Relaxed structures from a DFT study of the bcc Mo(110) / about 7 Å of melt-quenched MoO2 / hcp Ru(0001) junction

They can include metastable forms and reference structures, such as a clean host or a free molecule. Learned potentials proposed many of the starting structures, and made any amorphous part.

The stack (Mo88O36Ru75), relaxed in r2SCAN under constraints:
199
Lattice="8.1495 0 0 1.4341 11.8579 0 0 0 40" pbc="T T F"
Mo 1.506 0.423 6.5
Mo 4.519 1.27 6.5
Mo 7.532 2.117 6.5
Mo 2.396 2.964 6.5
Mo 5.409 3.811 6.5
Mo 8.422 4.658 6.5
Mo 3.285 5.505 6.5
Mo 6.298 6.352 6.5
Mo 1.162 7.199 6.5
Mo 4.175 8.046 6.5
Mo 7.188 8.893 6.5
Mo 2.051 9.74 6.5
Mo 5.064 10.587 6.5
Mo 8.077 11.434 6.5
Mo 0 0 8.745
Mo 3.013 0.847 8.745
Mo 6.026 1.694 8.745
Mo 0.889 2.541 8.745
Mo 3.902 3.388 8.745
Mo 6.915 4.235 8.745
Mo 1.779 5.082 8.745
Mo 4.792 5.929 8.745
Mo 7.805 6.776 8.745
Mo 2.668 7.623 8.745
Mo 5.681 8.47 8.745
Mo 8.694 9.317 8.745
Mo 3.558 10.164 8.745
Mo 6.571 11.011 8.745
Mo 1.492 0.421 10.973
Mo 4.518 1.268 10.982
Mo 7.532 2.118 10.984
Mo 2.391 2.963 10.978
Mo 5.404 3.814 10.989
Mo 8.418 4.674 10.993
Mo 3.276 5.51 10.991
Mo 6.288 6.354 10.989
Mo 1.16 7.202 10.995
Mo 4.181 8.037 11.003
Mo 7.192 8.882 10.986
Mo 2.054 9.737 10.997
Mo 5.066 10.578 10.998
Mo 8.063 11.429 10.984
Mo 3.018 0.834 13.199
Mo 6.025 1.668 13.233
Mo 0.876 2.54 13.198
Mo 3.871 3.404 13.214
Mo 6.899 4.223 13.244
Mo 1.78 5.062 13.24
Mo 3.591 10.143 13.221
Mo 6.624 10.955 13.224
Mo 4.791 5.903 13.267
Mo 7.819 6.787 13.267
Mo 2.678 7.598 13.271
Mo 5.697 8.422 13.283
Mo 8.702 9.316 13.254
Mo 1.452 11.841 13.262
Mo 4.514 1.204 15.266
Mo 1.479 0.404 15.383
Mo 8.428 4.689 15.419
Mo 1.176 7.181 15.42
Mo 5.171 10.554 15.419
Mo 7.494 2.106 15.469
Mo 2.384 2.802 15.464
Mo 5.276 3.621 15.536
Mo 6.221 6.168 15.511
Mo 2.106 9.68 15.475
Mo 3.306 5.439 15.591
Mo 4.226 7.925 15.56
Mo 7.217 8.762 15.597
Mo 8.153 11.261 15.648
O 0.676 3.17 16.658
O 3.603 10.898 16.706
O 7.995 0.616 16.807
O 1.645 5.768 16.802
O 5.482 9.089 16.822
O 6.43 11.758 16.81
O 3.601 3.783 16.874
O 4.675 6.41 16.881
O 6.313 2.783 17.048
O 7.234 5.354 17.136
O 2.733 8.596 17.158
O 8.194 7.717 17.32
Mo 8.951 9.435 17.709
Mo 4.108 9.708 18.284
O 1.84 1.745 18.405
Mo 7.576 3.631 18.37
Mo 8.676 5.985 18.542
O 7.472 10.291 18.715
Mo 0.3 0.841 18.806
O 4.332 1.828 18.812
Mo 3.045 3.195 18.802
O 2.142 10.514 18.806
Mo 6.145 11.829 18.818
O 1.266 4.203 18.966
O 4.567 8.129 19.147
O 3.69 4.961 19.21
Mo 5.151 6.277 19.248
O 4.485 11.192 19.489
O 6.522 0.672 19.614
O 6.128 4.341 19.563
O 7.266 6.631 19.748
O 1.761 6.631 19.995
Mo 7.091 2.538 20.504
O 8.672 8.927 20.477
Mo 7.584 10.609 20.71
Mo 2.557 11.281 20.703
O 0.57 1.375 20.751
O 2.882 2.626 20.782
O 6.161 9.294 20.883
Mo 3.353 5.847 21.081
O 3.123 9.402 21.161
Mo 6.187 5.572 21.341
Mo 1.974 7.875 21.533
Mo 7.298 7.839 21.595
Mo 4.643 8.069 21.6
Mo 1.105 3.047 21.733
O 7.618 4.203 21.699
O 5.593 2.332 21.771
O 9.089 11.251 21.807
O 2.395 0.138 21.915
Mo 3.93 1.444 21.9
O 6.4 11.667 21.895
O 4.607 4.63 21.994
O 1.974 4.727 21.959
Ru 6.143 7.049 23.8
Ru 3.369 7.088 23.763
Ru 8.853 7.126 23.787
Ru 6.065 2.266 23.886
Ru 7.443 4.586 23.886
Ru 6.207 11.612 23.933
Ru 3.477 11.733 23.939
Ru 8.925 11.691 23.896
Ru 0.644 2.21 23.951
Ru 3.299 2.301 23.997
Ru 4.722 4.649 23.973
Ru 2.038 4.666 23.963
Ru 4.798 9.304 23.98
Ru 7.493 9.322 23.95
Ru 2.073 9.36 23.986
Ru 1.998 1.444 26.041
Ru 7.413 1.439 25.988
Ru 4.733 1.46 25.993
Ru 0.666 3.833 25.984
Ru 6.107 3.822 25.955
Ru 3.383 3.876 26.044
Ru 2.034 6.215 25.997
Ru 4.76 6.215 26
Ru 7.479 6.191 25.958
Ru 3.417 8.562 26.001
Ru 6.136 8.567 26.013
Ru 8.851 8.566 25.985
Ru 2.075 10.97 26.009
Ru 4.796 10.954 26.013
Ru 7.53 10.958 26.012
Ru 0.639 2.26 28.111
Ru 3.377 2.263 28.123
Ru 6.088 2.262 28.124
Ru 2.025 4.636 28.13
Ru 4.762 4.629 28.126
Ru 7.463 4.628 28.107
Ru 3.4 6.996 28.109
Ru 6.13 6.99 28.104
Ru 8.832 6.997 28.109
Ru 2.064 9.375 28.123
Ru 4.781 9.37 28.124
Ru 7.499 9.371 28.12
Ru 3.436 11.732 28.141
Ru 6.154 11.738 28.123
Ru 8.872 11.743 28.136
Ru 2.014 1.463 30.244
Ru 4.731 1.463 30.244
Ru 7.447 1.463 30.244
Ru 0.671 3.834 30.244
Ru 3.388 3.834 30.244
Ru 6.104 3.834 30.244
Ru 2.045 6.206 30.244
Ru 4.761 6.206 30.244
Ru 7.478 6.206 30.244
Ru 3.418 8.578 30.244
Ru 6.135 8.578 30.244
Ru 8.851 8.578 30.244
Ru 2.075 10.949 30.244
Ru 4.792 10.949 30.244
Ru 7.508 10.949 30.244
Ru 0.659 2.256 32.365
Ru 3.375 2.256 32.365
Ru 6.092 2.256 32.365
Ru 2.032 4.628 32.365
Ru 4.749 4.628 32.365
Ru 7.465 4.628 32.365
Ru 3.406 6.999 32.365
Ru 6.122 6.999 32.365
Ru 8.839 6.999 32.365
Ru 2.063 9.371 32.365
Ru 4.779 9.371 32.365
Ru 7.496 9.371 32.365
Ru 3.436 11.743 32.365
Ru 6.153 11.743 32.365
Ru 8.869 11.743 32.365

The stack (Mo88O36Ru75), relaxed in r2SCAN under constraints:
199
Lattice="8.1495 0 0 1.4341 11.8579 0 0 0 40" pbc="T T F"
Mo 1.506 0.423 6.5
Mo 4.519 1.27 6.5
Mo 7.532 2.117 6.5
Mo 2.396 2.964 6.5
Mo 5.409 3.811 6.5
Mo 8.422 4.658 6.5
Mo 3.285 5.505 6.5
Mo 6.298 6.352 6.5
Mo 1.162 7.199 6.5
Mo 4.175 8.046 6.5
Mo 7.188 8.893 6.5
Mo 2.051 9.74 6.5
Mo 5.064 10.587 6.5
Mo 8.077 11.434 6.5
Mo 0 0 8.745
Mo 3.013 0.847 8.745
Mo 6.026 1.694 8.745
Mo 0.889 2.541 8.745
Mo 3.902 3.388 8.745
Mo 6.915 4.235 8.745
Mo 1.779 5.082 8.745
Mo 4.792 5.929 8.745
Mo 7.805 6.776 8.745
Mo 2.668 7.623 8.745
Mo 5.681 8.47 8.745
Mo 8.694 9.317 8.745
Mo 3.558 10.164 8.745
Mo 6.571 11.011 8.745
Mo 1.516 0.43 10.992
Mo 4.518 1.291 10.977
Mo 7.533 2.127 11.002
Mo 2.395 2.966 10.995
Mo 5.405 3.818 11.001
Mo 8.427 4.646 10.99
Mo 3.287 5.494 11.006
Mo 6.302 6.339 10.989
Mo 1.16 7.193 10.992
Mo 4.165 8.04 10.987
Mo 7.185 8.884 10.962
Mo 2.057 9.736 10.978
Mo 5.073 10.589 10.978
Mo 8.09 11.428 10.988
Mo 6.552 11.054 13.147
Mo 8.128 0.024 13.236
Mo 6.017 1.726 13.239
Mo 7.804 6.782 13.194
Mo 2.678 7.589 13.239
Mo 5.697 8.476 13.205
Mo 8.704 9.303 13.233
Mo 3.555 10.169 13.248
Mo 2.993 0.886 13.258
Mo 0.89 2.553 13.282
Mo 3.899 3.402 13.304
Mo 6.924 4.248 13.282
Mo 1.777 5.09 13.269
Mo 4.771 5.928 13.283
Mo 7.166 8.99 15.311
Mo 2.028 9.759 15.346
Mo 8.354 4.721 15.428
Mo 6.257 6.457 15.431
Mo 5.093 10.596 15.402
Mo 8.063 11.44 15.359
Mo 1.551 0.46 15.497
Mo 4.556 1.283 15.527
Mo 7.588 2.174 15.524
Mo 1.071 7.177 15.506
Mo 4.155 8.172 15.476
Mo 2.413 3.159 15.639
Mo 5.417 3.918 15.569
Mo 3.229 5.634 15.556
O 3.245 0.245 16.641
O 6.195 1.055 16.623
O 1.48 11.198 16.686
O 1.155 1.911 16.848
O 4.991 5.507 16.825
O 2.78 7.189 16.843
O 7.458 7.591 16.815
O 4.047 2.832 16.878
O 7.196 3.609 16.894
O 4.54 9.506 17.039
O 2.188 9.309 18.185
O 7.782 9.869 18.392
Mo 3.326 3.617 18.558
Mo 9.266 11.028 18.695
O 7.536 1.057 18.812
Mo 7.222 7.382 18.763
O 1.183 3.76 18.941
O 5.32 3.753 18.943
O 7.243 5.395 18.874
O 3.32 5.521 18.909
Mo 5.368 5.786 18.859
Mo 2.722 7.533 18.877
O 4.858 7.715 18.859
Mo 4.025 9.719 18.864
O 3.057 11.521 18.9
Mo 1.291 1.793 19.022
Mo 7.464 3.3 18.97
O 0.935 7.096 18.956
O 5.659 10.583 19.563
O 3.051 2.459 19.935
Mo 7.3 10.439 20.321
O 6.906 8.318 20.394
O 9.228 9.956 20.386
O 7.1 3.03 20.944
O 5.409 5.816 20.868
O 6.229 0.397 21.017
O 1.006 1.247 21.022
O 2.65 7.49 20.965
O 3.735 9.908 21.019
O 7.968 5.516 21.412
O 2.845 4.918 21.591
Mo 7.461 1.34 21.962
Mo 6.635 7.028 22.085
Mo 2.188 9.215 22.093
O 3.611 1.285 22.218
Mo 6.187 4.339 22.241
Mo 1.395 6.075 22.206
Mo 4.161 6.722 22.247
O 6.897 10.166 22.209
Mo 3.661 3.25 22.29
Mo 5.166 9.319 22.273
O 8.564 7.929 22.371
Mo 2.019 0.175 22.491
O 1.534 11.074 22.479
Ru 3.962 0.835 24.293
Ru 7.961 3.164 24.344
Ru 2.624 7.832 24.343
Ru 5.343 7.851 24.315
Ru 3.944 10.184 24.275
Ru 6.754 10.299 24.32
Ru 6.679 0.82 24.432
Ru 2.562 3.237 24.385
Ru 5.365 3.188 24.353
Ru 1.25 5.48 24.395
Ru 3.979 5.487 24.414
Ru 6.732 5.499 24.448
Ru 8.107 7.914 24.395
Ru 1.271 10.307 24.38
Ru 1.127 0.914 24.451
Ru 8.042 9.479 26.43
Ru 6.675 11.831 26.424
Ru 3.915 2.333 26.465
Ru 6.664 2.351 26.483
Ru 2.606 4.716 26.548
Ru 5.323 4.735 26.5
Ru 1.256 7.107 26.488
Ru 3.969 7.108 26.498
Ru 6.697 7.124 26.504
Ru 2.628 9.467 26.461
Ru 5.336 9.483 26.463
Ru 3.996 11.844 26.455
Ru 9.421 11.844 26.54
Ru 1.21 2.389 26.568
Ru 8.03 4.716 26.551
Ru 1.212 0.775 28.618
Ru 3.929 0.776 28.61
Ru 6.614 0.773 28.602
Ru 2.591 3.144 28.631
Ru 5.29 3.145 28.589
Ru 8.001 3.155 28.631
Ru 1.24 5.534 28.616
Ru 3.961 5.535 28.635
Ru 6.671 5.537 28.63
Ru 2.615 7.902 28.612
Ru 5.329 7.905 28.609
Ru 8.046 7.909 28.621
Ru 1.262 10.251 28.605
Ru 3.982 10.268 28.604
Ru 6.699 10.274 28.613
Ru 1.217 2.359 30.729
Ru 3.933 2.359 30.729
Ru 6.65 2.359 30.729
Ru 2.59 4.731 30.729
Ru 5.307 4.731 30.729
Ru 8.023 4.731 30.729
Ru 1.247 7.103 30.729
Ru 3.964 7.103 30.729
Ru 6.68 7.103 30.729
Ru 2.621 9.474 30.729
Ru 5.337 9.474 30.729
Ru 8.054 9.474 30.729
Ru 3.994 11.846 30.729
Ru 6.711 11.846 30.729
Ru 9.427 11.846 30.729
Ru 1.205 0.781 32.85
Ru 3.921 0.781 32.85
Ru 6.638 0.781 32.85
Ru 2.578 3.153 32.85
Ru 5.294 3.153 32.85
Ru 8.011 3.153 32.85
Ru 1.235 5.524 32.85
Ru 3.951 5.524 32.85
Ru 6.668 5.524 32.85
Ru 2.608 7.896 32.85
Ru 5.325 7.896 32.85
Ru 8.041 7.896 32.85
Ru 1.265 10.268 32.85
Ru 3.982 10.268 32.85
Ru 6.698 10.268 32.85

The stack (Mo88O36Ru75), relaxed in r2SCAN under constraints:
199
Lattice="8.1495 0 0 1.4341 11.8579 0 0 0 40" pbc="T T F"
Mo 1.506 0.423 6.5
Mo 4.519 1.27 6.5
Mo 7.532 2.117 6.5
Mo 2.396 2.964 6.5
Mo 5.409 3.811 6.5
Mo 8.422 4.658 6.5
Mo 3.285 5.505 6.5
Mo 6.298 6.352 6.5
Mo 1.162 7.199 6.5
Mo 4.175 8.046 6.5
Mo 7.188 8.893 6.5
Mo 2.051 9.74 6.5
Mo 5.064 10.587 6.5
Mo 8.077 11.434 6.5
Mo 0 0 8.745
Mo 3.013 0.847 8.745
Mo 6.026 1.694 8.745
Mo 0.889 2.541 8.745
Mo 3.902 3.388 8.745
Mo 6.915 4.235 8.745
Mo 1.779 5.082 8.745
Mo 4.792 5.929 8.745
Mo 7.805 6.776 8.745
Mo 2.668 7.623 8.745
Mo 5.681 8.47 8.745
Mo 8.694 9.317 8.745
Mo 3.558 10.164 8.745
Mo 6.571 11.011 8.745
Mo 1.512 0.417 10.98
Mo 4.516 1.274 10.985
Mo 7.525 2.117 10.974
Mo 2.386 2.969 10.986
Mo 5.4 3.822 10.976
Mo 8.421 4.667 10.985
Mo 3.295 5.503 10.99
Mo 6.299 6.358 10.998
Mo 1.162 7.204 10.989
Mo 4.175 8.047 11.003
Mo 7.182 8.894 10.988
Mo 2.047 9.737 10.989
Mo 5.067 10.574 10.987
Mo 8.076 11.426 10.979
Mo 3.023 0.816 13.217
Mo 6.023 1.664 13.203
Mo 0.916 2.521 13.209
Mo 6.901 4.221 13.225
Mo 1.767 5.083 13.221
Mo 7.803 6.794 13.233
Mo 2.68 7.593 13.248
Mo 1.449 11.832 13.226
Mo 3.908 3.371 13.265
Mo 4.791 5.924 13.273
Mo 5.688 8.44 13.312
Mo 8.703 9.274 13.251
Mo 3.586 10.14 13.253
Mo 6.57 10.969 13.254
Mo 8.372 4.633 15.266
Mo 7.489 2.037 15.397
Mo 2.488 2.948 15.433
Mo 2.128 9.611 15.396
Mo 8.102 11.313 15.423
Mo 1.56 0.375 15.468
Mo 4.489 1.189 15.483
Mo 5.432 3.716 15.506
Mo 3.284 5.476 15.486
Mo 6.36 6.2 15.519
Mo 1.223 7.072 15.565
Mo 4.217 7.948 15.633
Mo 7.177 8.744 15.593
Mo 5.111 10.453 15.611
O 8.024 0.554 16.583
O 5.921 2.093 16.677
O 0.492 3.234 16.719
O 8.566 9.844 16.746
O 3.301 10.701 16.795
O 6.433 11.58 16.832
O 2.896 1.506 16.863
O 4.672 6.419 16.921
O 7.719 7.202 16.919
O 2.504 8.253 16.88
O 5.546 8.943 16.994
O 2.675 4.261 17.097
O 5.177 4.171 17.589
Mo 1.903 9.932 18.195
Mo 3.644 2.95 18.262
Mo 1.225 3.655 18.471
Mo 5.729 0.115 18.594
O 6.882 5.333 18.817
Mo 4.981 5.884 18.851
O 8.945 11.465 18.918
Mo 7.645 7.112 19.026
O 9.1 8.375 19.063
O 7.806 2.61 19.25
O 1.35 5.214 19.173
Mo 5.833 8.623 19.182
O 6.479 10.4 19.216
O 5.044 1.646 19.372
Mo 5.999 3.561 19.368
O 4.149 7.683 19.414
O 2.11 2.199 19.459
O 3.098 10.777 19.563
O 4.068 4.214 19.828
Mo 0.672 0.831 19.948
Mo 2.369 9.004 20.368
O 7.935 6.477 20.971
O 5.181 5.95 21.298
O 2.476 7.217 21.326
O 5.864 8.645 21.276
O 8.883 9.686 21.324
O 7.455 0.762 21.359
O 6.13 3.385 21.392
O 1.829 0.785 21.576
O 0.58 4.028 21.567
Mo 2.118 11.111 22.039
Mo 7.029 5.106 22.051
Mo 1.576 5.73 22.131
Mo 5.854 1.517 22.217
O 3.938 2.313 22.16
Mo 1.929 2.771 22.21
Mo 4.092 4.389 22.17
Mo 4.329 7.59 22.171
O 3.339 9.447 22.153
Mo 7.19 9.678 22.212
O 6.605 11.5 22.17
Ru 3.849 6.592 24.248
Ru 3.826 1.898 24.301
Ru 6.592 1.911 24.33
Ru 2.483 4.262 24.311
Ru 5.233 4.271 24.31
Ru 7.921 4.284 24.337
Ru 1.124 6.639 24.333
Ru 6.609 6.606 24.289
Ru 2.56 9.036 24.313
Ru 5.237 8.962 24.339
Ru 6.551 11.371 24.275
Ru 1.102 1.895 24.351
Ru 7.977 8.955 24.36
Ru 3.831 11.375 24.364
Ru 9.336 11.357 24.378
Ru 3.817 0.314 26.395
Ru 6.521 0.306 26.442
Ru 2.488 2.669 26.429
Ru 5.197 2.69 26.432
Ru 6.592 5.071 26.441
Ru 2.51 7.428 26.406
Ru 5.231 7.411 26.417
Ru 3.898 9.805 26.394
Ru 6.614 9.795 26.43
Ru 9.318 9.788 26.425
Ru 1.103 0.303 26.46
Ru 7.941 2.703 26.479
Ru 3.867 5.04 26.468
Ru 1.155 5.076 26.453
Ru 7.927 7.419 26.479
Ru 6.559 1.892 28.544
Ru 3.866 6.631 28.549
Ru 2.538 9.005 28.543
Ru 5.242 9.004 28.537
Ru 6.605 11.374 28.544
Ru 1.133 1.891 28.561
Ru 3.844 1.883 28.558
Ru 2.501 4.26 28.557
Ru 5.222 4.264 28.564
Ru 7.933 4.266 28.571
Ru 1.157 6.645 28.559
Ru 6.584 6.63 28.575
Ru 7.965 9.009 28.555
Ru 3.908 11.374 28.56
Ru 9.324 11.375 28.56
Ru 1.114 0.313 30.674
Ru 3.83 0.313 30.674
Ru 6.547 0.313 30.674
Ru 2.487 2.684 30.674
Ru 5.204 2.684 30.674
Ru 7.92 2.684 30.674
Ru 1.144 5.056 30.674
Ru 3.861 5.056 30.674
Ru 6.577 5.056 30.674
Ru 2.518 7.427 30.674
Ru 5.234 7.427 30.674
Ru 7.951 7.427 30.674
Ru 3.891 9.799 30.674
Ru 6.607 9.799 30.674
Ru 9.324 9.799 30.674
Ru 1.126 1.891 32.795
Ru 3.843 1.891 32.795
Ru 6.559 1.891 32.795
Ru 2.5 4.262 32.795
Ru 5.216 4.262 32.795
Ru 7.933 4.262 32.795
Ru 1.157 6.634 32.795
Ru 3.873 6.634 32.795
Ru 6.59 6.634 32.795
Ru 2.53 9.005 32.795
Ru 5.246 9.005 32.795
Ru 7.963 9.005 32.795
Ru 3.903 11.377 32.795
Ru 6.62 11.377 32.795
Ru 9.336 11.377 32.795

The stack (Mo88O36Ru75, net moment 1.5 μB), relaxed in r2SCAN under constraints:
199
Lattice="8.1495 0 0 1.4341 11.8579 0 0 0 40" pbc="T T F"
Mo 1.506 0.423 6.5
Mo 4.519 1.27 6.5
Mo 7.532 2.117 6.5
Mo 2.396 2.964 6.5
Mo 5.409 3.811 6.5
Mo 8.422 4.658 6.5
Mo 3.285 5.505 6.5
Mo 6.298 6.352 6.5
Mo 1.162 7.199 6.5
Mo 4.175 8.046 6.5
Mo 7.188 8.893 6.5
Mo 2.051 9.74 6.5
Mo 5.064 10.587 6.5
Mo 8.077 11.434 6.5
Mo 0 0 8.745
Mo 3.013 0.847 8.745
Mo 6.026 1.694 8.745
Mo 0.889 2.541 8.745
Mo 3.902 3.388 8.745
Mo 6.915 4.235 8.745
Mo 1.779 5.082 8.745
Mo 4.792 5.929 8.745
Mo 7.805 6.776 8.745
Mo 2.668 7.623 8.745
Mo 5.681 8.47 8.745
Mo 8.694 9.317 8.745
Mo 3.558 10.164 8.745
Mo 6.571 11.011 8.745
Mo 1.516 0.429 10.995
Mo 4.518 1.289 10.977
Mo 7.533 2.125 11.003
Mo 2.395 2.964 10.993
Mo 5.405 3.816 10.999
Mo 8.427 4.646 10.987
Mo 3.286 5.495 11.005
Mo 6.301 6.34 10.988
Mo 1.158 7.196 10.99
Mo 4.165 8.041 10.987
Mo 7.186 8.884 10.962
Mo 2.058 9.736 10.981
Mo 5.073 10.59 10.979
Mo 8.09 11.426 10.99
Mo 6.555 11.056 13.149
Mo 8.13 0.022 13.243
Mo 6.017 1.725 13.241
Mo 7.802 6.782 13.192
Mo 2.676 7.591 13.243
Mo 5.696 8.479 13.204
Mo 8.705 9.305 13.239
Mo 2.994 0.884 13.26
Mo 0.89 2.551 13.28
Mo 3.9 3.4 13.298
Mo 6.921 4.248 13.281
Mo 1.776 5.093 13.259
Mo 4.769 5.928 13.277
Mo 3.554 10.17 13.255
Mo 7.167 8.992 15.312
Mo 8.355 4.724 15.425
Mo 6.243 6.465 15.429
Mo 2.028 9.758 15.366
Mo 5.102 10.6 15.409
Mo 8.071 11.444 15.371
Mo 1.549 0.458 15.51
Mo 4.554 1.283 15.532
Mo 7.592 2.178 15.525
Mo 3.223 5.628 15.541
Mo 1.053 7.17 15.505
Mo 4.162 8.164 15.474
Mo 2.396 3.156 15.613
Mo 5.408 3.921 15.563
O 6.198 1.067 16.626
O 3.25 0.244 16.653
O 1.488 11.201 16.699
O 4.989 5.506 16.826
O 2.764 7.181 16.811
O 7.436 7.598 16.823
O 1.162 1.915 16.853
O 4.027 2.832 16.877
O 7.193 3.642 16.865
O 4.561 9.493 17.012
O 2.222 9.304 18.165
O 7.811 9.869 18.404
Mo 3.32 3.578 18.577
Mo 9.308 11 18.715
O 7.559 1.025 18.81
Mo 7.213 7.361 18.763
O 4.881 7.714 18.848
Mo 7.413 3.282 18.949
O 1.209 3.7 18.921
O 7.219 5.381 18.874
O 3.303 5.476 18.93
Mo 5.34 5.772 18.867
O 0.919 7.056 18.926
Mo 2.711 7.49 18.865
Mo 4.059 9.719 18.88
O 3.091 11.498 18.937
O 5.304 3.74 18.965
Mo 1.335 1.746 19.066
O 5.702 10.584 19.593
O 3.089 2.429 19.977
Mo 7.333 10.418 20.34
O 6.929 8.292 20.399
O 9.26 9.915 20.396
O 5.416 5.802 20.882
O 6.259 0.374 21.039
O 7.115 3.004 20.989
O 2.648 7.461 20.996
O 3.763 9.882 21.041
O 1.023 1.207 21.054
O 7.977 5.489 21.416
O 2.857 4.892 21.609
Mo 7.479 1.335 21.978
Mo 6.647 7.002 22.093
Mo 2.212 9.181 22.108
O 3.633 1.255 22.246
Mo 1.402 6.04 22.204
O 6.926 10.136 22.227
Mo 3.676 3.223 22.304
Mo 6.196 4.317 22.26
Mo 4.172 6.709 22.264
Mo 5.192 9.298 22.291
O 8.579 7.896 22.392
Mo 2.04 0.143 22.521
O 1.563 11.041 22.496
Ru 3.98 0.815 24.315
Ru 5.359 7.831 24.331
Ru 3.965 10.158 24.295
Ru 6.772 10.279 24.338
Ru 6.695 0.801 24.449
Ru 7.972 3.144 24.359
Ru 2.576 3.217 24.4
Ru 5.378 3.17 24.376
Ru 1.265 5.464 24.404
Ru 3.995 5.467 24.429
Ru 2.64 7.812 24.369
Ru 8.124 7.891 24.416
Ru 1.288 10.286 24.396
Ru 1.14 0.897 24.467
Ru 6.747 5.48 24.463
Ru 8.058 9.458 26.448
Ru 6.693 11.809 26.442
Ru 3.931 2.313 26.482
Ru 6.681 2.331 26.501
Ru 5.339 4.716 26.517
Ru 1.271 7.085 26.506
Ru 3.986 7.085 26.516
Ru 6.713 7.103 26.522
Ru 2.645 9.447 26.478
Ru 5.354 9.462 26.483
Ru 4.013 11.823 26.473
Ru 1.226 2.37 26.586
Ru 2.621 4.696 26.562
Ru 8.048 4.696 26.566
Ru 9.438 11.823 26.555
Ru 1.228 0.755 28.634
Ru 3.946 0.756 28.628
Ru 6.631 0.753 28.618
Ru 2.608 3.124 28.648
Ru 5.307 3.124 28.606
Ru 8.018 3.135 28.647
Ru 1.257 5.513 28.633
Ru 6.688 5.515 28.646
Ru 2.632 7.881 28.629
Ru 5.347 7.884 28.626
Ru 8.064 7.888 28.638
Ru 1.28 10.231 28.622
Ru 3.999 10.247 28.621
Ru 6.716 10.254 28.63
Ru 3.978 5.514 28.652
Ru 1.234 2.338 30.746
Ru 3.951 2.338 30.746
Ru 6.667 2.338 30.746
Ru 2.608 4.71 30.746
Ru 5.324 4.71 30.746
Ru 8.041 4.71 30.746
Ru 1.265 7.082 30.746
Ru 3.981 7.082 30.746
Ru 6.698 7.082 30.746
Ru 2.638 9.453 30.746
Ru 5.354 9.453 30.746
Ru 8.071 9.453 30.746
Ru 4.011 11.825 30.746
Ru 6.728 11.825 30.746
Ru 9.444 11.825 30.746
Ru 1.222 0.76 32.867
Ru 3.938 0.76 32.867
Ru 6.655 0.76 32.867
Ru 2.595 3.132 32.867
Ru 5.312 3.132 32.867
Ru 8.028 3.132 32.867
Ru 1.252 5.503 32.867
Ru 3.969 5.503 32.867
Ru 6.685 5.503 32.867
Ru 2.625 7.875 32.867
Ru 5.342 7.875 32.867
Ru 8.059 7.875 32.867
Ru 1.282 10.247 32.867
Ru 3.999 10.247 32.867
Ru 6.715 10.247 32.867
